Relaxed structures from a DFT study of interstitial H in amorphous InGaZnO4 (cooled at 3 K/ps)

They can include metastable forms and reference structures, such as a clean host or a free molecule. Learned potentials proposed many of the starting structures, and made any amorphous part.

A periodic cell (24 Ga, 1 H, 24 In, 96 O and 24 Zn atoms, charge -1), relaxed in HSE06:
169
Lattice="12.8775 0 0 0 12.8775 0 0 0 12.8775" pbc="T T T"
O 5.297 4.465 0.404
O 5.345 1.484 0.492
O 10.672 10.762 0.496
O 9.984 1.188 0.596
O 11.084 7.184 0.646
O 8.414 8.931 0.6
O 1.231 10.168 0.713
Zn 11.773 0.731 0.85
Zn 9.227 12.199 0.915
In 3.288 4.816 1.062
O 5.895 8.557 1.079
In 3.387 11.19 1.106
O 9.653 4.492 1.208
Ga 7.62 7.302 1.223
Zn 10.315 8.915 1.188
Zn 12.416 10.84 1.348
O 0.672 1.431 1.404
In 2.173 8.271 1.459
O 5.527 11.591 1.49
In 8.774 2.526 1.732
O 3.546 6.734 1.741
In 7.058 10.216 1.75
Ga 6.009 0.476 1.841
O 1.442 4.309 1.865
Ga 10.447 5.994 1.878
O 7.78 0.665 2.156
Zn 6.075 4.721 2.232
O 9.179 7.262 2.507
O 8.772 11.065 2.534
O 11.852 12.456 2.505
O 6.623 6.505 2.567
O 3.535 9.431 2.632
Ga 0.945 2.751 2.663
O 0.726 7.561 2.667
O 11.58 9.498 2.735
O 2.516 12.014 2.745
O 7.14 3.305 2.777
In 4.975 7.823 2.882
Zn 0.598 5.673 2.963
Zn 0.841 12.849 2.992
O 4.242 4.258 3.073
O 11.558 5.427 3.194
O 5.189 1.067 3.373
Ga 4.177 2.522 3.603
O 2.381 2.129 3.718
O 9.805 2.65 3.667
In 10.548 11.055 3.735
Ga 12.814 8.694 3.83
O 6.713 9.089 3.758
Zn 8.028 12.568 3.776
O 12.438 2.714 3.889
Zn 11.098 1.173 4.086
Ga 10.894 4.107 4.297
In 8.499 7.986 4.28
In 2.909 10.784 4.316
Zn 3.493 5.357 4.603
O 1.615 5.564 4.622
O 6.507 11.789 4.635
In 7.889 3.326 4.654
O 1.098 9.867 4.7
O 9.666 12.79 4.671
O 4.683 6.974 4.808
H 11.881 11.461 4.841
O 0.883 0.209 4.933
O 9.236 4.879 4.9
O 9.578 9.589 5.018
Ga 6.16 10.127 5.225
Ga 2.363 1.235 5.418
In 5.618 0.549 5.499
O 4.342 2.283 5.504
O 12.503 7.87 5.483
O 6.308 4.532 5.609
O 4.345 9.923 5.584
O 3.51 12.6 5.569
O 7.528 1.572 5.713
Ga 6.032 6.323 5.947
Ga 0.978 6.663 5.868
Zn 12.792 2.635 5.985
O 11.737 4.242 5.968
O 7.747 7.107 5.983
O 11.362 1.232 6.222
Zn 3.923 8.189 6.415
Ga 0.613 9.347 6.528
In 12.609 12.44 6.511
In 9.322 0.812 6.613
Ga 5.014 3.607 6.589
O 3.771 4.917 6.57
Zn 8.892 5.483 6.625
O 2.047 7.988 6.668
Ga 10.119 10.171 6.672
O 1.569 2.154 6.804
O 6.888 9.863 6.901
O 11.942 10.472 6.864
O 1.59 10.941 7.231
O 5.411 7.313 7.397
O 0.665 5.782 7.481
In 3.477 11.797 7.521
O 9.502 11.765 7.462
O 5.628 12.634 7.494
Ga 11.828 5.073 7.584
Zn 7.74 8.283 7.694
O 10.279 6 7.911
O 9.594 8.949 7.908
O 9.134 2.47 8.024
O 5.747 2.785 8.01
Zn 2.503 4.978 7.981
O 7.733 4.965 8.14
Ga 6.22 10.985 8.199
O 0.119 8.752 8.464
O 0.158 0.139 8.605
Ga 7.455 3.218 8.686
O 3.287 0.528 8.816
Zn 1.702 1.647 8.786
Zn 1.284 7.287 8.806
O 4.519 10.448 8.763
O 11.968 3.757 8.877
In 0.522 10.89 9.032
In 5.304 1.08 9.238
O 3.089 6.554 9.199
Ga 10.275 3.183 9.279
Ga 8.978 6.04 9.335
In 5.239 6.716 9.341
Ga 9.32 11.352 9.32
O 2.351 3.638 9.355
O 7.524 7.318 9.446
In 11.046 8.772 9.404
O 7.458 11.487 9.389
O 11.465 10.92 9.645
O 7.16 1.936 10.026
O 9.211 4.433 10.212
O 9.866 12.876 10.167
In 11.868 0.639 10.331
O 5.321 4.833 10.267
O 0.594 6.177 10.347
O 10.121 7.166 10.49
O 1.853 10.479 10.511
Ga 3.739 3.896 10.574
In 0.493 4.048 10.624
O 9.436 9.896 10.568
Zn 3.779 10.919 10.559
O 0.729 1.946 10.758
O 5.111 12.434 10.848
O 10.558 2.312 10.881
O 4.5 2.276 11.001
Zn 2.6 6.565 11.15
Zn 6.812 11.388 11.245
In 8.254 8.35 11.287
O 6.488 9.496 11.276
In 8.661 1.156 11.405
O 4.704 7.231 11.382
O 12.27 8.938 11.37
Zn 11.07 10.723 11.554
In 12.002 6.809 11.721
Ga 1.135 9.454 11.842
O 2.679 4.679 11.902
Ga 4.351 0.735 12.049
O 11.894 4.711 11.977
Zn 5.925 5.753 11.984
In 9.943 4.018 12.122
O 12.459 12.609 12.116
Zn 6.162 2.93 12.319
Ga 5.155 8.776 12.265
O 3.802 9.979 12.337
Zn 1.225 0.844 12.366
O 7.612 6.573 12.405
O 1.731 7.779 12.362
O 7.881 12.39 12.409
O 8.076 2.879 12.541
O 2.874 12.817 12.664

A periodic cell (24 Ga, 1 H, 24 In, 96 O and 24 Zn atoms, charge -1), relaxed in r2SCAN:
169
Lattice="12.8775 0 0 0 12.8775 0 0 0 12.8775" pbc="T T T"
O 5.808 1.311 0.24
O 5.357 4.396 0.329
O 10.726 10.746 0.535
O 8.391 8.941 0.591
O 10.086 1.108 0.703
O 11.114 7.227 0.666
O 1.255 10.144 0.768
Zn 11.841 0.554 0.968
In 3.251 4.606 1.033
Zn 9.243 12.162 1
O 5.894 8.506 1.099
H 2.713 1.863 1.199
Ga 7.616 7.282 1.212
Zn 10.271 8.92 1.192
In 3.355 11.196 1.246
O 3.489 2.437 1.276
O 9.755 4.5 1.299
In 2.22 8.16 1.418
Zn 12.444 10.733 1.432
O 0.746 1.25 1.518
O 5.534 11.584 1.498
O 3.579 6.605 1.638
Ga 6.118 0.467 1.816
In 8.857 2.511 1.783
In 7.036 10.184 1.831
O 1.312 4.263 1.871
Ga 10.499 6.042 1.926
O 7.876 0.628 2.248
Zn 6.067 4.673 2.174
O 9.194 7.305 2.49
O 6.673 6.447 2.589
O 0.738 7.491 2.625
O 3.533 9.342 2.625
O 8.782 11.017 2.579
Ga 0.882 2.704 2.704
O 7.158 3.275 2.747
O 11.959 12.274 2.702
O 11.575 9.432 2.795
In 4.962 7.701 2.881
Zn 0.593 5.617 3.002
Zn 1.045 12.665 3.001
O 4.293 4.274 3.128
Ga 4.048 2.452 3.163
O 5.16 1.035 3.288
O 11.546 5.501 3.311
O 2.325 2.121 3.756
O 9.798 2.621 3.768
Ga 12.863 8.613 3.807
O 6.652 9.04 3.783
In 10.555 10.933 3.785
O 12.398 2.723 3.942
Zn 8.118 12.577 3.901
Zn 11.148 1.167 4.163
In 2.881 10.862 4.162
Ga 10.844 4.137 4.343
In 8.429 7.888 4.291
Zn 3.495 5.249 4.623
O 1.108 9.859 4.629
O 6.521 11.768 4.604
In 7.837 3.323 4.656
O 1.621 5.551 4.661
O 9.855 12.649 4.74
O 4.641 6.933 4.834
O 0.888 0.172 4.888
O 9.178 4.914 4.915
O 9.467 9.562 5.015
Ga 6.114 10.121 5.231
In 5.582 0.542 5.429
Ga 2.416 1.268 5.43
O 4.265 2.2 5.525
O 12.493 7.874 5.477
O 3.481 12.56 5.498
O 7.59 1.458 5.608
O 4.279 9.97 5.583
O 6.293 4.471 5.678
Ga 0.985 6.684 5.881
Zn 12.789 2.722 6.025
O 11.687 4.269 6.017
Ga 5.965 6.266 6.004
O 7.69 7.069 6.03
O 11.808 10.673 6.212
O 11.366 1.282 6.306
Zn 3.888 8.207 6.377
Ga 0.528 9.432 6.442
Ga 4.957 3.512 6.591
O 3.777 4.894 6.611
Ga 10.028 10.23 6.641
In 12.733 12.587 6.618
In 9.332 0.844 6.69
Zn 8.832 5.449 6.671
O 2.011 8.048 6.693
O 1.469 2.017 6.832
O 6.877 9.876 6.904
O 1.457 11.015 7.214
O 5.367 7.346 7.397
In 3.475 11.715 7.442
O 0.646 5.813 7.492
O 9.427 11.783 7.494
O 5.6 12.62 7.467
Ga 11.805 5.115 7.634
Zn 7.717 8.291 7.682
O 10.234 6.02 7.934
O 9.586 8.979 7.879
O 5.75 2.725 8.029
Zn 2.502 5.056 8.009
O 9.051 2.491 8.109
O 7.674 5.006 8.208
Ga 6.213 10.995 8.213
O 0.019 8.888 8.327
O 0.172 0.176 8.708
Zn 1.243 7.406 8.736
O 3.228 0.45 8.763
Zn 1.722 1.657 8.844
Ga 7.378 3.277 8.802
O 4.507 10.419 8.766
O 11.948 3.771 8.907
In 0.534 10.935 9.116
O 3.054 6.634 9.181
In 5.221 1.046 9.253
Ga 10.244 3.215 9.326
O 2.32 3.645 9.315
In 5.221 6.752 9.348
Ga 8.955 6.083 9.378
In 10.999 8.802 9.41
Ga 9.283 11.404 9.358
O 7.415 11.545 9.431
O 7.506 7.377 9.454
O 11.42 10.959 9.568
O 9.843 0.095 10.117
O 7.062 2.083 10.237
O 5.285 4.829 10.244
O 0.545 6.264 10.248
O 9.197 4.478 10.262
In 11.848 0.717 10.385
O 10.104 7.212 10.524
O 1.901 10.466 10.527
Ga 3.706 3.882 10.571
In 0.525 4.101 10.641
O 9.43 9.953 10.598
Zn 3.821 10.898 10.588
O 0.75 1.962 10.823
O 10.576 2.367 10.944
O 5.069 12.424 10.875
O 4.34 2.213 10.96
Zn 2.584 6.595 11.118
In 8.223 8.401 11.304
O 12.291 9.033 11.332
O 6.429 9.535 11.29
Zn 6.779 11.432 11.308
O 4.666 7.243 11.397
In 8.689 1.171 11.489
Zn 11.095 10.762 11.564
In 12.08 6.885 11.75
O 2.598 4.702 11.842
Ga 1.164 9.483 11.88
O 11.952 4.781 12.008
Zn 5.892 5.765 11.993
Ga 4.392 0.772 12.136
O 12.475 12.552 12.111
Zn 6.303 2.953 12.161
In 9.99 4.107 12.174
Zn 1.248 0.768 12.323
O 1.616 7.736 12.342
Ga 5.123 8.786 12.305
O 7.607 6.566 12.385
O 3.74 9.965 12.413
O 8.016 12.311 12.402
O 8.223 2.91 12.616
O 2.912 12.847 12.801

A periodic cell (24 Ga, 1 H, 24 In, 96 O and 24 Zn atoms, charge -1), relaxed in HSE06:
169
Lattice="12.8775 0 0 0 12.8775 0 0 0 12.8775" pbc="T T T"
O 2.979 0.101 0.006
Zn 6.366 3.067 0.07
O 5.763 1.297 0.295
O 5.353 4.588 0.507
O 10.718 10.734 0.513
O 11.096 7.191 0.642
O 8.381 8.938 0.591
O 10.114 1.1 0.742
O 1.259 10.157 0.757
Zn 9.238 12.182 0.931
Zn 11.863 0.552 0.973
H 3.034 1.788 1.109
In 3.229 4.656 1.094
O 5.878 8.509 1.091
O 9.759 4.462 1.244
Ga 7.599 7.298 1.217
Zn 10.275 8.895 1.171
In 3.344 11.222 1.23
O 3.548 2.548 1.407
In 2.198 8.176 1.447
Zn 12.436 10.739 1.408
O 0.741 1.263 1.53
O 5.518 11.573 1.55
O 3.545 6.631 1.743
In 8.926 2.483 1.788
In 7.032 10.188 1.793
Ga 6.087 0.438 1.867
O 1.305 4.294 1.9
Ga 10.472 6.009 1.898
O 7.843 0.675 2.256
Zn 6.018 4.807 2.42
O 9.196 7.29 2.479
O 8.754 11.056 2.528
O 0.706 7.52 2.631
O 3.518 9.374 2.608
Ga 0.908 2.712 2.692
O 7.192 3.349 2.66
O 6.694 6.565 2.682
O 11.959 12.27 2.707
O 11.569 9.444 2.783
In 4.944 7.778 2.898
Zn 0.557 5.645 3.023
Zn 1.047 12.691 3.011
O 4.28 4.305 3.24
O 5.176 1.07 3.33
Ga 4.04 2.48 3.289
O 11.512 5.466 3.28
In 10.509 10.938 3.714
O 2.3 2.111 3.791
O 9.808 2.586 3.757
Ga 12.85 8.646 3.818
O 6.654 9.102 3.762
O 12.404 2.718 3.923
Zn 8.11 12.588 3.877
Zn 11.184 1.128 4.137
In 2.873 10.876 4.154
Ga 10.853 4.104 4.335
In 8.398 7.921 4.25
In 7.834 3.298 4.602
O 1.114 9.869 4.636
O 6.529 11.804 4.632
Zn 3.452 5.334 4.661
O 1.582 5.597 4.678
O 9.846 12.627 4.719
O 4.65 6.981 4.841
O 0.875 0.15 4.913
O 9.177 4.847 4.903
O 9.477 9.572 4.983
Ga 6.107 10.155 5.218
In 5.578 0.559 5.449
Ga 2.385 1.247 5.449
O 4.258 2.22 5.493
O 12.485 7.905 5.484
O 4.276 9.98 5.549
O 3.477 12.569 5.512
O 7.59 1.481 5.603
O 6.286 4.495 5.617
Ga 0.965 6.72 5.908
Zn 12.783 2.696 6.002
O 11.7 4.262 6.003
Ga 5.979 6.289 5.982
O 7.703 7.075 5.991
O 11.375 1.248 6.268
O 11.829 10.671 6.259
Zn 3.896 8.23 6.386
Ga 4.948 3.549 6.538
Ga 0.536 9.445 6.452
In 9.348 0.829 6.636
O 3.762 4.913 6.619
Zn 8.846 5.45 6.634
Ga 10.042 10.242 6.611
In 12.73 12.575 6.645
O 2.013 8.068 6.692
O 1.454 2.001 6.851
O 6.854 9.861 6.884
O 1.456 11.016 7.245
O 5.375 7.329 7.402
In 3.463 11.723 7.442
O 0.632 5.832 7.506
O 9.451 11.796 7.482
O 5.599 12.614 7.454
Ga 11.804 5.107 7.614
Zn 7.726 8.287 7.666
O 10.237 6.016 7.91
O 9.584 8.998 7.85
O 9.128 2.48 8.023
O 5.729 2.742 7.954
Zn 2.498 5.061 8.03
O 7.711 4.944 8.169
Ga 6.208 10.991 8.188
O 0.018 8.868 8.337
O 0.133 0.146 8.74
O 3.232 0.451 8.739
Ga 7.41 3.189 8.664
O 4.5 10.42 8.733
Zn 1.232 7.4 8.766
Zn 1.716 1.645 8.867
O 11.951 3.783 8.9
In 0.513 10.913 9.126
In 5.227 1.061 9.2
O 3.038 6.647 9.189
Ga 10.255 3.205 9.29
O 2.312 3.665 9.348
Ga 8.95 6.036 9.347
In 5.186 6.748 9.342
Ga 9.308 11.355 9.334
O 7.523 7.335 9.432
In 10.987 8.762 9.371
O 7.443 11.465 9.396
O 11.402 10.886 9.545
O 7.136 1.875 9.956
O 9.221 4.454 10.248
O 5.258 4.858 10.258
O 0.565 6.253 10.301
O 9.874 12.833 10.257
In 11.844 0.694 10.439
O 10.12 7.176 10.487
O 1.878 10.468 10.534
Ga 3.723 3.861 10.595
In 0.524 4.094 10.626
O 9.419 9.882 10.578
Zn 3.812 10.887 10.552
O 0.734 1.967 10.824
O 5.087 12.403 10.829
O 4.293 2.165 10.877
O 10.521 2.311 10.887
Zn 2.588 6.57 11.141
In 8.209 8.354 11.287
O 12.291 8.988 11.337
O 6.445 9.5 11.287
Zn 6.794 11.389 11.259
In 8.558 1.144 11.36
O 4.671 7.264 11.381
Zn 11.042 10.701 11.536
In 12.007 6.844 11.71
O 2.653 4.693 11.889
Ga 1.149 9.467 11.88
Ga 4.453 0.766 12.049
O 11.933 4.739 11.971
Zn 5.881 5.763 11.964
In 9.999 4.024 12.14
O 12.529 12.563 12.14
Ga 5.114 8.798 12.297
Zn 1.274 0.811 12.358
O 7.593 6.567 12.403
O 1.707 7.774 12.358
O 3.788 10.037 12.398
O 7.936 12.341 12.402
O 8.221 2.835 12.595

A periodic cell (24 Ga, 24 In, 96 O and 24 Zn atoms), relaxed in r2SCAN:
168
Lattice="12.8775 0 0 0 12.8775 0 0 0 12.8775" pbc="T T T"
O 5.794 1.425 0.317
O 5.368 4.442 0.289
O 10.686 10.736 0.512
O 10.025 1.142 0.655
O 11.137 7.261 0.656
O 8.363 8.844 0.668
O 1.227 10.235 0.715
Zn 11.754 0.542 0.818
In 3.27 4.722 0.987
In 3.634 11.202 0.977
Zn 9.221 12.149 1.007
O 3.342 2.545 1.131
Ga 7.836 7.115 1.231
O 5.657 8.653 1.18
Zn 10.274 8.939 1.192
O 9.761 4.562 1.297
O 0.633 1.228 1.379
Zn 12.416 10.737 1.41
In 2.191 8.366 1.469
O 5.646 11.62 1.479
O 3.506 6.76 1.734
Ga 6.216 0.494 1.807
In 8.873 2.566 1.778
O 1.327 4.337 1.806
In 7.031 10.105 1.849
Ga 10.615 6.047 1.91
Zn 6.078 4.621 2.111
O 7.952 0.666 2.3
Ga 1.071 2.685 2.462
O 6.72 6.4 2.494
O 9.277 7.237 2.562
O 0.739 7.516 2.613
O 3.282 9.94 2.616
O 8.749 10.991 2.579
O 11.762 12.25 2.595
O 7.189 3.291 2.772
O 11.548 9.429 2.794
Ga 4.07 2.438 2.88
In 5.052 7.612 2.893
Zn 0.679 5.643 3.003
O 4.293 4.278 3.059
Zn 0.47 0.281 3.156
O 5.17 1.049 3.245
O 11.617 5.482 3.317
O 2.423 2.077 3.655
O 12.636 2.25 3.79
O 9.841 2.781 3.787
Ga 12.773 8.543 3.819
O 6.664 8.979 3.812
In 10.517 10.928 3.787
Zn 8.085 12.506 3.899
Zn 10.955 1.237 4.174
In 8.481 7.876 4.344
Ga 10.711 4.337 4.411
In 2.749 10.855 4.464
Zn 3.513 5.173 4.621
O 1.054 9.731 4.648
O 6.501 11.739 4.62
In 7.8 3.349 4.693
O 1.635 5.51 4.675
O 1.29 12.578 4.707
O 9.8 12.647 4.75
O 4.648 6.876 4.809
O 9.081 5.036 4.942
O 9.499 9.56 5.046
Ga 2.607 1.209 5.306
Ga 6.101 10.085 5.251
In 5.672 0.551 5.491
O 12.43 7.795 5.489
O 3.659 12.498 5.51
O 7.637 1.491 5.643
O 4.296 2.144 5.628
O 4.281 9.853 5.575
O 6.277 4.45 5.74
Zn 12.839 2.668 5.791
O 11.739 4.213 5.941
Ga 0.97 6.652 5.876
Ga 5.959 6.258 6.015
O 7.666 7.095 6.067
O 11.423 1.224 6.218
O 11.851 10.723 6.222
Zn 3.857 8.171 6.443
Ga 0.476 9.404 6.452
In 0.055 12.65 6.539
O 1.385 1.683 6.619
O 3.746 4.846 6.61
In 9.374 0.825 6.734
Ga 4.944 3.481 6.681
Zn 8.756 5.474 6.738
O 1.976 8.013 6.704
Ga 10.08 10.257 6.667
O 6.88 9.88 6.918
O 1.52 11.029 7.173
O 5.333 7.314 7.395
O 0.635 5.776 7.482
In 3.528 11.783 7.521
O 9.41 11.775 7.511
O 5.633 12.647 7.538
Ga 11.816 5.044 7.603
Zn 7.757 8.337 7.706
O 10.244 5.943 7.925
O 9.639 8.963 7.866
Zn 2.5 5.084 8.02
O 9.056 2.5 8.11
O 5.722 2.704 8.127
Ga 6.231 11.006 8.241
O 7.642 5.012 8.261
O 0.024 8.907 8.314
O 0.193 0.204 8.687
Zn 1.238 7.405 8.717
O 4.516 10.396 8.747
O 3.229 0.506 8.799
Ga 7.364 3.272 8.832
Zn 1.705 1.638 8.924
O 11.963 3.726 8.894
In 0.524 10.964 9.066
O 3.065 6.646 9.182
Ga 10.246 3.218 9.336
O 2.304 3.635 9.295
In 5.244 6.753 9.345
Ga 8.982 6.095 9.399
In 11.016 8.816 9.427
Ga 9.299 11.405 9.39
In 5.202 1.038 9.454
O 7.53 7.4 9.461
O 11.412 10.986 9.53
O 7.445 11.458 9.478
O 9.83 0.135 10.095
O 5.31 4.83 10.218
O 0.564 6.28 10.237
In 11.844 0.731 10.335
O 7.077 2.118 10.301
O 9.211 4.484 10.265
Ga 3.7 3.949 10.546
O 10.133 7.209 10.522
O 1.89 10.555 10.491
Zn 3.805 11.024 10.545
O 9.48 9.945 10.629
In 0.529 4.107 10.65
O 0.757 1.953 10.845
O 5.065 12.416 10.91
O 10.603 2.387 10.957
O 4.285 2.301 11.073
Zn 2.572 6.664 11.115
In 8.247 8.418 11.319
O 12.328 9.056 11.295
Zn 6.714 11.498 11.341
O 4.709 7.212 11.394
O 6.488 9.552 11.415
In 8.727 1.19 11.533
Zn 11.152 10.783 11.554
O 2.593 4.777 11.811
In 12.135 6.921 11.753
Ga 1.207 9.53 11.842
Zn 5.978 5.763 11.949
O 11.974 4.814 12.019
O 12.438 12.511 12.036
Zn 6.351 2.971 12.093
In 10.009 4.145 12.169
Zn 1.227 0.717 12.345
Ga 5.124 8.758 12.286
O 3.677 9.873 12.278
O 7.699 6.527 12.368
O 1.621 7.785 12.376
O 7.996 12.349 12.427
O 8.243 2.971 12.631
Ga 4.052 1.416 12.682
O 2.93 12.856 12.851
